Relaxed point defects in Y2Se3O12 (Pbcn)

Each is one defect in a periodic cell, named by the atoms that it adds and removes. Nearby atoms may have rearranged, and its site needn't be the most stable one. Unless it was free, the lattice is the bulk crystal's, which may come from another functional.

One interstitial Ag atom (AgO48Se12Y8, net moment 1 μB), relaxed in r2SCAN with the lattice free:
69
Lattice="-0.0347 -0.0127 -9.5593 0.2206 9.5844 9.571 13.2027 0.2839 19.1655" pbc="T T T"
O 0.402 1.328 -5.617
O 0.94 3.839 -1.213
O 1.551 0.607 -1.091
O 0.812 7.653 -0.821
O 3.717 3.013 -0.158
Y 1.625 2.393 0.318
O 1.338 4.047 1.826
O 2.387 1.252 2.106
Se 6.685 0.476 2.38
Se 0.162 5.026 2.398
O 0.846 6.287 3.178
O 5.722 0.934 3.635
Se 1.988 0.924 3.657
O 4.601 4.125 3.709
Se 4.99 5.84 3.723
O 2.391 8.886 3.902
O 2.967 1.7 4.716
O 3.755 6.388 4.75
Y 5.039 2.532 5.081
Y 1.703 7.059 5.072
O 7.131 3.182 5.443
O 1.043 5.215 6.093
O 5.436 0.771 6.628
O 4.359 3.671 6.884
O 2.639 8.226 6.857
O 8.933 3.568 7.382
O 6.162 8.135 8.02
O 7.49 0.762 8.366
Se 2.144 8.599 8.383
Se 4.705 3.965 8.456
O 6.27 3.602 8.763
O 4.455 5.55 8.754
Y 8.2 2.647 9.314
O 3.336 8.3 9.455
O 10.151 1.61 9.633
Y 5.26 7.292 9.97
O 9.071 4.4 10.398
O 7.207 6.295 10.374
Se 11.338 1.262 10.701
Se 8.767 5.972 10.735
O 5.992 9.204 10.9
O 7.3 1.835 11.213
O 4.5 6.331 11.769
O 10.843 1.62 12.216
O 9.032 6.213 12.329
O 8.166 9.171 12.503
O 12.354 4.473 13.023
O 6.169 7.324 13.665
Y 8.307 7.479 14.041
Y 11.668 2.624 14.062
O 9.707 3.613 14.378
O 10.488 7.896 14.567
Ag 4.681 8.681 14.771
O 11.009 0.83 15.196
O 8.24 5.618 15.35
Se 8.521 4.008 15.428
Se 11.437 8.818 15.524
O 7.907 8.964 15.694
O 12.476 3.47 15.981
Se 13.217 4.709 16.742
Se 6.877 9.449 16.867
O 11.084 8.576 17.105
O 12.093 5.749 17.318
Y 11.88 7.43 18.839
O 9.764 6.954 19.394
O 12.694 2.174 19.913
O 11.921 9.252 20.165
O 12.453 5.9 20.343
O 13.041 8.448 24.812
